Relaxed structures from a DFT study of H2S adsorbed on α-cristobalite SiO2(101) with 4.9 Si-H per nm²

They can include metastable forms and reference structures, such as a clean host or a free molecule. Learned potentials proposed many of the starting structures, and made any amorphous part.

A slab (H18O56SSi32), relaxed in r2SCAN+rVV10 with the first 40 atoms held:
107
Lattice="12.8567 0 0 -2.0524 12.6918 0 0 0 25" pbc="T T F"
H 7.08 2.814 5
H 3.353 5.987 5
H -0.375 9.16 5
H 8.755 12.333 5
H 1.73 0.184 5.474
H 10.859 3.357 5.474
H 7.132 6.53 5.474
H 3.405 9.703 5.474
O 5.86 1.102 6.332
O 2.133 4.275 6.332
O 11.262 7.448 6.332
O 7.535 10.621 6.332
Si 6.589 2.542 6.355
Si 2.862 5.715 6.355
Si -0.866 8.888 6.355
Si 8.264 12.061 6.355
Si 2.254 0.294 6.843
O 9.267 0.518 6.773
Si 11.383 3.467 6.843
O 5.539 3.691 6.773
Si 7.656 6.64 6.843
O 1.812 6.864 6.773
Si 3.929 9.813 6.843
O 10.941 10.037 6.773
O 0 2.816 6.898
O 9.129 5.989 6.898
O 5.402 9.162 6.898
O 1.675 12.335 6.898
Si 5.232 0.017 7.345
O 2.383 1.84 7.29
Si 1.505 3.19 7.345
O 11.512 5.013 7.29
Si 10.634 6.363 7.345
O 7.785 8.186 7.29
Si 6.907 9.536 7.345
O 4.058 11.358 7.29
O 7.806 2.577 7.414
O 4.078 5.75 7.414
O 0.351 8.923 7.414
O 9.48 12.096 7.414
Si 9.104 1.719 7.844
Si 5.376 4.892 7.845
Si 1.649 8.065 7.844
Si 10.778 11.239 7.845
O 10.408 2.673 7.865
O 6.68 5.846 7.865
O 2.953 9.019 7.865
O -0.773 12.191 7.865
O 5.264 0.643 8.835
O 1.539 3.819 8.834
O 10.669 6.987 8.835
O 6.938 10.161 8.836
O 8.904 1.125 9.33
O 5.171 4.298 9.329
O 1.445 7.471 9.329
O 10.572 10.651 9.332
Si 4.702 0.367 10.321
O 0.227 2.098 10.3
Si 0.971 3.534 10.316
O 9.345 5.282 10.317
Si 10.101 6.711 10.319
O 5.63 8.452 10.327
Si 6.377 9.884 10.322
O 1.907 11.623 10.325
O 3.658 1.525 10.735
O -0.075 4.692 10.731
O 9.063 7.878 10.724
O 5.334 11.045 10.734
Si 9.509 1.284 10.82
Si 5.774 4.45 10.821
Si 2.05 7.62 10.82
Si -1.676 10.8 10.821
O 10.976 0.616 10.913
O 7.241 3.78 10.901
O 3.518 6.956 10.898
O -0.208 10.134 10.897
O 9.648 2.835 11.249
O 5.924 6.002 11.249
Si 12.488 1.012 11.347
Si 8.748 4.178 11.343
Si 5.026 7.346 11.346
O 2.194 9.172 11.251
Si 1.301 10.518 11.344
O -1.536 12.348 11.266
O 5.909 0.402 11.398
O 2.169 3.56 11.4
O 11.302 6.734 11.401
O 7.585 9.92 11.398
O 8.525 0.503 11.836
Si 3.486 2.717 11.826
O 4.782 3.686 11.836
Si -0.239 5.884 11.823
O 1.059 6.849 11.833
Si 8.893 9.06 11.825
O 10.195 10.025 11.841
Si 5.165 12.238 11.823
H 12.545 1.555 12.71
H 8.788 4.698 12.717
H 5.062 7.861 12.722
H 1.337 11.035 12.721
H 3.308 2.176 13.176
H -0.418 5.344 13.174
H 8.713 8.507 13.17
H 4.988 11.7 13.176
H 8.11 12.029 13.268
H 9.745 11.31 14.003
S 8.647 11.908 14.493

A slab (H18O56SSi32), relaxed in r2SCAN+rVV10 with the first 40 atoms held:
107
Lattice="12.8567 0 0 -2.0524 12.6918 0 0 0 25" pbc="T T F"
H 7.08 2.814 5
H 3.353 5.987 5
H -0.375 9.16 5
H 8.755 12.333 5
H 1.73 0.184 5.474
H 10.859 3.357 5.474
H 7.132 6.53 5.474
H 3.405 9.703 5.474
O 5.86 1.102 6.332
O 2.133 4.275 6.332
O 11.262 7.448 6.332
O 7.535 10.621 6.332
Si 6.589 2.542 6.355
Si 2.862 5.715 6.355
Si -0.866 8.888 6.355
Si 8.264 12.061 6.355
Si 2.254 0.294 6.843
O 9.267 0.518 6.773
Si 11.383 3.467 6.843
O 5.539 3.691 6.773
Si 7.656 6.64 6.843
O 1.812 6.864 6.773
Si 3.929 9.813 6.843
O 10.941 10.037 6.773
O 0 2.816 6.898
O 9.129 5.989 6.898
O 5.402 9.162 6.898
O 1.675 12.335 6.898
Si 5.232 0.017 7.345
O 2.383 1.84 7.29
Si 1.505 3.19 7.345
O 11.512 5.013 7.29
Si 10.634 6.363 7.345
O 7.785 8.186 7.29
Si 6.907 9.536 7.345
O 4.058 11.358 7.29
O 7.806 2.577 7.414
O 4.078 5.75 7.414
O 0.351 8.923 7.414
O 9.48 12.096 7.414
Si 9.104 1.719 7.844
Si 5.376 4.892 7.845
Si 1.649 8.065 7.844
Si 10.778 11.239 7.845
O 10.408 2.673 7.865
O 6.68 5.846 7.865
O 2.953 9.019 7.865
O -0.773 12.191 7.865
O 5.264 0.642 8.836
O 1.539 3.819 8.834
O 10.668 6.987 8.836
O 6.938 10.161 8.836
O 8.904 1.125 9.33
O 5.171 4.298 9.329
O 1.445 7.471 9.329
O 10.572 10.651 9.333
Si 4.702 0.366 10.321
O 0.227 2.097 10.3
Si 0.971 3.533 10.316
O 9.346 5.28 10.318
Si 10.101 6.709 10.319
O 5.633 8.45 10.328
Si 6.378 9.884 10.322
O 1.907 11.623 10.325
O 3.658 1.524 10.735
O -0.074 4.691 10.731
O 9.062 7.876 10.724
O 5.334 11.044 10.735
Si 9.509 1.282 10.82
Si 5.775 4.449 10.821
Si 2.05 7.619 10.819
Si -1.676 10.799 10.822
O 10.976 0.615 10.912
O 7.241 3.779 10.901
O 3.519 6.956 10.897
O -0.208 10.133 10.897
O 9.648 2.833 11.249
O 5.925 6.001 11.25
Si 12.488 1.011 11.348
Si 8.748 4.176 11.343
Si 5.027 7.345 11.346
O 2.195 9.171 11.251
Si 1.301 10.518 11.344
O -1.536 12.347 11.267
O 5.909 0.4 11.398
O 2.169 3.56 11.4
O 11.302 6.734 11.401
O 7.587 9.921 11.397
O 8.524 0.502 11.836
Si 3.487 2.716 11.826
O 4.782 3.684 11.836
Si -0.239 5.883 11.823
O 1.06 6.849 11.833
Si 8.894 9.058 11.824
O 10.196 10.023 11.84
Si 5.165 12.237 11.824
H 12.544 1.557 12.709
H 8.788 4.696 12.718
H 5.062 7.86 12.723
H 1.337 11.034 12.72
H 3.308 2.175 13.176
H -0.418 5.344 13.174
H 8.712 8.508 13.169
H 4.989 11.7 13.177
H 8.183 11.945 13.198
H 9.748 11.276 14.109
S 8.626 11.921 14.465
